Relaxed surfaces of Zn3Ti2O7 (Cmc21)

Miller indices refer to the conventional cell with roughly a = 18.2 Å, b = 5.3 Å, c = 5.3 Å. A slab's termination, or an adsorbate's site, needn't be the most stable one. Unless it was free, the lattice is the bulk crystal's, which may come from another functional.

A (001) slab (56 O, 16 Ti and 24 Zn atoms), relaxed in r2SCAN with the first 40 atoms held:
96
Lattice="9.4053 0 0 2.8401 9.939 0 0 0 25.1519" pbc="T T F"
Zn 1.073 3.756 10.779
Zn 2.493 8.726 10.779
Ti 2.163 0.741 10.999
Ti 7.961 1.772 10.999
Ti 3.583 5.71 10.999
Ti 9.381 6.741 10.999
O 0.187 0.655 11.234
Zn 4.496 2.63 11.182
Zn 6.978 4.609 11.182
O 1.607 5.625 11.234
Zn 5.916 7.6 11.182
Zn 8.398 9.578 11.182
O 2.166 2.454 11.845
O 8.862 3.228 11.845
O 3.587 7.423 11.845
O 10.283 8.198 11.845
O 7.256 1.032 12.576
O 3.79 4.71 12.576
O 8.676 6.001 12.576
O 5.21 9.679 12.576
O 4.469 2.169 13.165
O 6.757 4.203 13.165
O 5.889 7.138 13.165
O 8.177 9.172 13.165
Zn 0.347 1.213 13.392
Zn 1.767 6.183 13.392
Ti 2.865 3.198 13.612
Ti 8.663 4.229 13.612
Ti 4.285 8.167 13.612
Ti 10.083 9.198 13.612
Zn 3.848 0.361 13.795
Zn 6.329 2.339 13.795
O 1.233 4.314 13.847
Zn 5.268 5.33 13.795
Zn 7.749 7.309 13.795
O 2.653 9.284 13.847
O 1.963 1.741 14.458
O 8.659 2.516 14.458
O 3.383 6.711 14.458
O 10.079 7.485 14.458
O 9.105 6.094 7.428
O 2.22 0.313 7.512
O 2.004 4.343 7.557
O 8.544 9.317 7.702
O 4.508 2.325 7.815
O 6.041 7.673 7.85
O 11.927 9.529 7.834
O 6.571 4.693 7.902
Zn 0.453 1.382 8.005
Zn 11.119 6.196 7.966
O 8.399 2.694 8.122
Zn 4.106 0.438 8.179
Ti 8.359 4.598 8.172
Zn 7.915 7.505 8.222
Ti 4.501 8.608 8.167
O 3.527 6.851 8.295
Zn 6.251 2.793 8.441
Ti 2.94 3.16 8.455
Zn 5.236 5.922 8.451
Ti 10.219 9.226 8.459
O 10.442 7.612 9.265
O 1.596 2.229 9.366
O 7.148 0.328 9.898
O 3.612 4.047 9.885
O 8.604 5.096 9.912
O 4.7 8.953 9.938
O 4.023 0.768 10.337
O 6.403 2.836 10.423
O 7.84 7.767 10.355
O 5.465 5.828 10.46
O 3.611 3.942 15.037
O 6.966 0.244 15.053
O 8.421 5.326 15.099
O 5.092 8.932 15.1
O 6.227 2.696 15.711
O 5.607 5.628 15.723
O 3.983 0.753 16.007
O 7.8 7.773 16.045
Ti 2.005 0.923 16.117
Ti 9.611 6.811 16.122
Zn 7.036 4.41 16.225
Zn 5.842 7.498 16.246
Ti 3.639 5.533 16.449
O 0.171 0.498 16.53
Ti 7.812 1.633 16.459
Zn 4.398 2.681 16.518
O 10.949 5.5 16.537
Zn 8.466 9.62 16.533
Zn 10.234 3.754 16.871
Zn 2.71 8.582 16.877
O 2.097 2.352 17.114
O 10.292 8.066 17.115
O 8.422 3.285 17.171
O 4.023 7.245 17.168
O 6.781 0.853 17.597
O 4.108 4.318 17.569

A (110) slab (42 O, 12 Ti and 18 Zn atoms), relaxed in r2SCAN with the first 34 atoms held:
72
Lattice="5.226 0 0 0 9.4053 0 0 0 30.1279" pbc="T T F"
O 4.918 1.228 11.812
Ti 0.139 8.728 11.838
O 0.374 6.752 11.924
Zn 2.935 1.008 12.219
O 4.329 4.195 12.319
O 1.716 8.935 12.839
Zn 0.322 2.717 12.94
O 2.987 6.378 13.234
O 2.305 2.497 13.346
Ti 2.752 4.403 13.32
O 4.329 8.714 13.611
Zn 5.145 6.218 13.793
O 0.985 4.602 14.321
Ti 2.752 8.01 14.351
O 4.918 2.096 14.748
Zn 0.322 0.236 14.918
O 3.598 4.399 15.033
O 0.985 7.312 15.095
Zn 2.935 2.069 15.21
O 2.305 0.209 15.38
Ti 0.139 3.7 15.777
O 3.598 7.108 15.807
Zn 2.532 5.492 16.335
O 1.716 2.996 16.517
Ti 0.139 7.308 16.808
O 4.918 9.213 16.782
O 0.374 5.332 16.893
Zn 2.935 8.993 17.188
O 4.329 2.775 17.289
O 1.716 7.515 17.808
Zn 0.322 1.297 17.909
O 2.987 4.958 18.204
O 2.305 1.077 18.315
Ti 2.752 2.982 18.29
O 4.547 6.343 7.611
O 2.292 4.479 7.981
Zn 0.366 4.757 8.113
O 2.31 7.967 8.167
Ti 2.92 6.155 8.452
O 4.493 0.333 8.634
Zn 0.287 7.862 8.614
Ti 2.887 9.35 9.365
O 4.884 3.562 9.552
O 1.046 6.103 9.562
Zn 0.232 1.655 9.848
Zn 2.853 3.581 9.826
O 2.269 1.677 9.937
O 3.607 5.849 10.133
O 1.036 8.782 10.265
Ti 0.158 5.126 10.87
O 3.576 8.538 10.875
Zn 2.453 6.939 11.382
O 1.718 4.291 11.47
Zn 5.066 4.772 18.745
O 4.331 7.419 18.657
O 0.963 3.172 19.253
Ti 2.771 6.584 19.258
O 3.649 2.928 19.863
O 0.994 5.861 19.995
O 4.882 0.628 20.191
Zn 2.845 0.65 20.28
Zn 0.24 8.129 20.302
O 3.659 5.607 20.566
O 2.271 8.148 20.576
Ti 0.274 2.36 20.762
O 1.88 1.971 21.494
Zn 2.9 3.848 21.514
Ti 0.307 5.555 21.676
O 4.923 3.743 21.961
Zn 2.979 6.953 22.015
O 4.905 7.231 22.147
O 1.934 5.367 22.516

A (001) slab (28 O, 8 Ti and 12 Zn atoms), relaxed in r2SCAN with the first 20 atoms held:
48
Lattice="5.1684 0 0 -2.5842 9.0433 0 0 0 24.5628" pbc="T T F"
Zn 1.262 0 10.19
Ti 3.862 1.876 10.41
Ti 1.278 7.167 10.41
O 4.487 0 10.645
Zn 1.404 3.601 10.593
Zn -1.18 5.443 10.593
O 2.214 1.409 11.256
O -0.37 7.634 11.256
O -0.401 2.35 11.987
O 2.183 6.693 11.987
O 1.855 3.701 12.576
O -0.729 5.342 12.576
Zn 3.906 0 12.803
Ti 1.307 1.876 13.023
Ti -1.278 7.167 13.023
Zn 3.765 3.601 13.206
Zn 1.18 5.443 13.206
O 0.681 0 13.258
O 2.955 1.409 13.869
O 0.37 7.634 13.869
Zn 3.784 0 7.082
O 1.552 3.52 7.094
O -1.032 5.524 7.093
O 0.638 0 7.602
Ti 1.362 1.777 7.838
Ti -1.222 7.267 7.837
Zn 3.207 4.063 7.915
Zn 0.623 4.982 7.915
O 2.988 1.422 8.445
O 0.404 7.62 8.445
O 0.42 2.271 9.272
O 3.004 6.772 9.272
O 3.284 3.741 9.805
O 0.7 5.302 9.805
O 0.278 2.45 14.382
O 2.862 6.593 14.382
O 3.143 3.826 15.204
O 0.559 5.218 15.204
Ti 3.947 1.873 15.76
Ti 1.363 7.171 15.76
O 4.602 0 15.931
Zn 1.337 3.446 15.898
Zn -1.247 5.597 15.898
Zn 1.324 0 16.307
O 2.272 1.64 16.511
O -0.312 7.404 16.511
O -0.203 2.802 16.877
O 2.381 6.241 16.877

A (100) slab (28 O, 8 Ti and 12 Zn atoms), relaxed in r2SCAN with the first 20 atoms held:
48
Lattice="5.1684 0 0 0 5.226 0 0 0 31.5361" pbc="T T F"
O 4.767 1.716 12.05
O 0.401 4.329 12.05
Zn 1.404 0.322 13.301
Zn 3.765 2.935 13.301
O 1.855 2.305 13.401
O 3.313 4.918 13.401
O 4.439 2.305 15.042
O 0.729 4.918 15.042
Zn 3.988 0.322 15.143
Zn 1.18 2.935 15.143
O 2.183 1.716 16.393
O 2.986 4.329 16.393
Ti 1.278 0.139 16.868
Ti 3.891 2.752 16.868
O 4.798 0.985 17.335
O 0.37 3.598 17.335
O 1.903 0.374 18.743
Zn 1.322 2.532 18.743
O 3.266 2.987 18.743
Zn 3.846 5.145 18.743
O 0.241 1.361 7.321
O 4.927 3.974 7.321
Ti 4.084 0.298 7.96
Ti 1.084 2.911 7.96
O 2.746 1.698 8.278
O 2.423 4.311 8.278
Zn 1.475 0.374 9.44
Zn 3.694 2.987 9.44
O 4.65 0.154 9.701
O 0.518 2.767 9.701
O 2.266 1.028 11.09
O 2.902 3.641 11.09
Ti 3.883 0.169 11.581
Ti 1.285 2.782 11.581
O 4.807 0.994 20.159
O 0.361 3.607 20.159
Ti 1.301 0.136 20.607
Ti 3.867 2.749 20.607
O 2.144 1.746 21.074
O 3.024 4.359 21.074
Zn 4.089 0.297 22.381
Zn 1.08 2.91 22.381
O 4.364 2.296 22.462
O 0.804 4.909 22.462
Zn 1.773 0.503 23.939
Zn 3.396 3.116 23.939
O 1.688 2.349 24.146
O 3.48 4.962 24.146

A (010) slab (70 O, 20 Ti and 30 Zn atoms), relaxed in r2SCAN:
120
Lattice="5.226 0 0 0 18.0866 0 0 0 26.8801" pbc="T T F"
O 3.664 1.442 7.476
O 3.664 16.645 7.476
O 4.53 7.303 7.576
O 2.322 9.043 7.6
O 4.53 10.784 7.576
O 4.826 3.826 7.694
O 4.826 14.26 7.694
O 2.221 5.624 8.109
Zn 0.302 9.043 8.055
O 2.221 12.462 8.109
Zn 2.572 0 8.19
Zn 2.924 3.799 8.175
Zn 0.225 5.619 8.201
Zn 0.225 12.468 8.201
Zn 2.924 14.288 8.175
Ti 5.091 2.04 8.28
Ti 5.091 16.047 8.28
Ti 2.893 7.37 8.359
Ti 2.893 10.717 8.359
O 0.607 0 8.573
O 1.759 2.537 9.106
O 1.759 15.549 9.106
O 1.091 7.683 9.452
O 1.091 10.404 9.452
O 4.389 2.355 9.968
O 4.389 15.731 9.968
O 3.565 7.625 10.093
O 3.565 10.462 10.093
O 3.093 0 10.205
O 4.905 5.404 10.173
O 4.905 12.683 10.173
Zn 5.18 0 10.54
Ti 2.655 1.908 10.743
Ti 2.655 16.178 10.743
Zn 0.399 3.737 10.853
Ti 0.163 7.217 10.905
Ti 0.163 10.87 10.905
Zn 0.399 14.35 10.853
Zn 2.492 9.043 11.033
Zn 3.113 5.569 11.091
Zn 3.113 12.518 11.091
O 2.374 3.765 11.372
O 2.374 14.321 11.372
O 1.001 1.384 11.631
O 0.334 9.043 11.641
O 1.001 16.702 11.631
O 1.626 6.612 11.934
O 1.626 11.475 11.934
O 3.556 1.477 12.461
O 3.556 16.61 12.461
O 4.213 6.613 12.593
O 4.213 11.474 12.593
O 4.972 3.739 12.748
O 4.972 14.347 12.748
O 2.967 9.043 12.977
Zn 2.501 0 13.313
Ti 0.072 1.886 13.261
Zn 2.956 3.575 13.328
Zn 2.956 14.511 13.328
Ti 0.072 16.2 13.261
Zn 0.343 5.468 13.553
Ti 2.685 7.157 13.62
Zn 5.114 9.043 13.567
Ti 2.685 10.929 13.62
Zn 0.343 12.619 13.553
O 0.354 0 13.903
O 2.359 5.304 14.132
O 2.359 12.783 14.132
O 1.6 2.43 14.287
O 1.6 15.656 14.287
O 0.943 7.567 14.419
O 0.943 10.52 14.419
O 4.239 2.431 14.946
O 4.239 15.655 14.946
O 2.946 0 15.239
O 3.614 7.659 15.249
O 3.614 10.427 15.249
O 4.987 5.278 15.508
O 4.987 12.809 15.508
Zn 5.105 0 15.847
Zn 0.5 3.475 15.789
Zn 0.5 14.612 15.789
Ti 2.776 1.827 15.976
Zn 3.012 5.306 16.027
Zn 3.012 12.78 16.027
Ti 2.776 16.26 15.976
Ti 0.043 7.135 16.137
Ti 0.043 10.952 16.137
Zn 2.567 9.043 16.34
O 2.292 3.639 16.707
O 0.48 9.043 16.675
O 2.292 14.447 16.707
O 0.952 1.418 16.787
O 0.952 16.668 16.787
O 1.776 6.688 16.912
O 1.776 11.399 16.912
O 3.704 1.36 17.428
O 3.704 16.726 17.428
O 4.372 6.506 17.774
O 4.372 11.581 17.774
O 3.22 9.043 18.307
Ti 0.28 1.674 18.521
Ti 0.28 16.413 18.521
Ti 2.478 7.004 18.6
Ti 2.478 11.083 18.6
Zn 2.838 3.424 18.679
Zn 0.311 5.245 18.705
Zn 5.185 9.043 18.69
Zn 0.311 12.842 18.705
Zn 2.838 14.662 18.679
Zn 2.915 0 18.825
O 4.834 3.419 18.771
O 4.834 14.668 18.771
O 2.213 5.217 19.186
O 2.213 12.87 19.186
O 4.935 0 19.28
O 1.917 1.741 19.304
O 1.917 16.346 19.304
O 1.051 7.601 19.404
O 1.051 10.485 19.404

A (401) slab (56 O, 16 Ti and 24 Zn atoms), relaxed in r2SCAN with the first 36 atoms held:
96
Lattice="5.1684 0 0 -2.5842 13.8211 0 0 0 28.2426" pbc="T T F"
Zn 1.262 7.843 11.236
O 0.729 0.224 11.708
Ti 1.307 11.213 11.671
Zn 3.988 0.635 12.196
O 1.855 3.274 12.176
O 0.401 12.715 12.344
Zn 3.765 3.816 12.513
O 0.401 5.688 12.479
O 2.955 11.547 12.577
Ti 3.862 6.782 12.799
Zn -1.262 9.819 12.946
O 2.214 7.727 12.999
O 0.681 10.163 13.243
O 4.439 2.2 13.418
Ti -1.307 13.189 13.381
Zn 1.18 2.611 13.906
O 3.313 5.25 13.886
O 2.183 0.87 14.054
Zn 1.404 5.792 14.223
O -0.401 7.664 14.189
O 2.214 13.523 14.287
Ti 1.307 8.758 14.508
O 2.955 9.703 14.708
Zn 1.262 11.795 14.655
O -0.681 12.139 14.953
Ti 3.891 1.344 15.091
O 0.729 4.176 15.127
Zn 3.988 4.587 15.616
O 1.855 7.226 15.596
O 2.986 2.846 15.764
Zn -1.404 7.768 15.932
O 0.401 9.64 15.898
O 0.37 1.677 15.997
Ti -1.307 10.734 16.218
O 2.214 11.679 16.418
O 3.266 0.294 16.663
O -1.796 13.424 6.59
O 1.373 6.15 7.093
Zn -1.64 11.839 7.498
O 2.872 1.824 7.742
Ti 1.474 0.668 7.868
Zn 1.086 4.523 7.991
O -0.786 4.312 8.226
O 3.182 10.229 8.235
Ti 1.445 7.315 8.381
O 0.376 8.852 8.572
O -0.457 13.084 8.879
O 0.176 1.422 8.957
O 3.183 7.503 8.972
Zn 1.384 10.442 9.024
Ti 3.698 2.871 9.149
Zn 3.915 0.008 9.442
O 2.082 3.801 9.467
Zn 3.971 5.765 9.588
O 0.756 6.344 9.821
Ti -1.255 9.176 9.769
O 1.98 12.118 9.977
O 3.187 1.451 10.524
O -0.284 10.699 10.488
Zn -1.294 12.435 10.605
O -0.349 3.658 10.72
O 2.229 9.521 10.714
Zn 1.239 1.887 10.804
Ti 1.275 4.721 11.18
O 2.964 5.714 11.259
O -0.692 8.224 11.415
Zn -1.265 13.8 16.472
O -0.794 6.131 16.836
Ti 1.345 3.213 16.905
Zn 1.078 6.417 17.178
O 3.305 9.189 17.265
O 2.172 4.849 17.5
O -0.393 11.66 17.548
Zn 1.429 9.862 17.599
O -0.308 3.667 17.875
Ti 1.139 12.846 18.018
O -2.269 13.635 18.169
O 2.001 2.216 18.268
O 0.784 8.041 18.453
Ti 3.826 5.111 18.69
Zn -1.149 8.537 18.961
Zn 3.805 2.215 19.052
O 1.667 11.131 19.142
O 3.051 0.088 19.332
O 3.151 6.842 19.346
Ti 1.178 0.565 19.641
Zn 1.14 3.711 19.799
O 0.352 5.534 19.761
O 3.057 4.062 19.91
Ti 1.416 7.08 19.929
Zn -1.728 11.51 19.924
O 0.21 2.065 20.197
O -0.961 9.88 20.267
Zn 0.904 9.964 20.489
O -1.742 13.142 20.798
O 1.355 8.272 21.188

A (100) slab (56 O, 16 Ti and 24 Zn atoms), relaxed in r2SCAN:
96
Lattice="5.226 0 0 0 10.3368 0 0 0 32.7866" pbc="T T F"
O 0.5 0.775 7.38
O 3.113 9.561 7.38
Zn 2.424 0.998 7.71
Zn 5.037 9.339 7.71
O 3.556 2.304 8.577
O 0.943 8.033 8.577
O 1.027 3.032 8.859
O 3.64 7.305 8.859
Ti 0.075 1.481 9.059
Ti 2.688 8.856 9.059
Ti 2.648 3.814 9.458
Ti 0.035 6.523 9.458
O 1.664 0.357 9.693
O 4.242 4.855 9.699
O 1.629 5.481 9.699
O 4.277 9.979 9.693
Zn 3.011 1.155 10.904
Zn 0.238 3.777 10.914
Zn 2.851 6.56 10.914
Zn 0.398 9.182 10.904
O 4.896 1.888 11.018
O 2.283 8.449 11.018
O 2.378 3.22 11.134
O 4.991 7.117 11.134
O 2.316 0.686 12.7
Zn 0.345 1.244 12.742
O 4.972 4.468 12.684
O 2.359 5.869 12.684
Zn 2.958 9.093 12.742
O 4.929 9.651 12.7
Zn 2.992 3.96 12.868
Zn 0.379 6.377 12.868
O 4.325 2.206 14.022
O 1.713 2.958 14.047
O 4.326 7.379 14.047
O 1.712 8.131 14.022
Ti 2.766 1.24 14.502
Ti 0.163 3.889 14.514
Ti 2.776 6.447 14.514
Ti 0.153 9.097 14.502
O 0.995 0.39 14.993
O 3.603 4.779 14.971
O 0.99 5.558 14.971
O 3.608 9.947 14.993
Zn 5.145 1.343 16.393
O 3.037 1.879 16.393
O 0.408 3.285 16.393
Zn 2.575 3.809 16.393
Zn 5.188 6.528 16.393
O 3.021 7.052 16.393
O 0.424 8.458 16.393
Zn 2.532 8.994 16.393
O 0.995 0.39 17.794
O 3.603 4.779 17.816
O 0.99 5.558 17.816
O 3.608 9.947 17.794
Ti 2.766 1.24 18.285
Ti 0.163 3.889 18.273
Ti 2.776 6.447 18.273
Ti 0.153 9.097 18.285
O 1.713 2.958 18.74
O 4.326 7.379 18.74
O 4.325 2.206 18.764
O 1.712 8.131 18.764
Zn 2.992 3.96 19.918
Zn 0.379 6.377 19.918
Zn 0.345 1.244 20.045
Zn 2.958 9.093 20.045
O 2.316 0.686 20.087
O 4.972 4.468 20.103
O 2.359 5.869 20.103
O 4.929 9.651 20.087
O 2.378 3.22 21.652
O 4.991 7.117 21.652
O 4.896 1.888 21.769
O 2.283 8.449 21.769
Zn 3.011 1.155 21.883
Zn 0.238 3.777 21.872
Zn 2.851 6.56 21.872
Zn 0.398 9.182 21.883
O 1.664 0.357 23.093
O 4.242 4.855 23.088
O 1.629 5.481 23.088
O 4.277 9.979 23.093
Ti 2.648 3.814 23.328
Ti 0.035 6.523 23.328
Ti 0.075 1.481 23.728
Ti 2.688 8.856 23.728
O 1.027 3.032 23.928
O 3.64 7.305 23.928
O 3.556 2.304 24.21
O 0.943 8.033 24.21
Zn 2.424 0.998 25.077
Zn 5.037 9.339 25.077
O 0.5 0.775 25.407
O 3.113 9.561 25.407
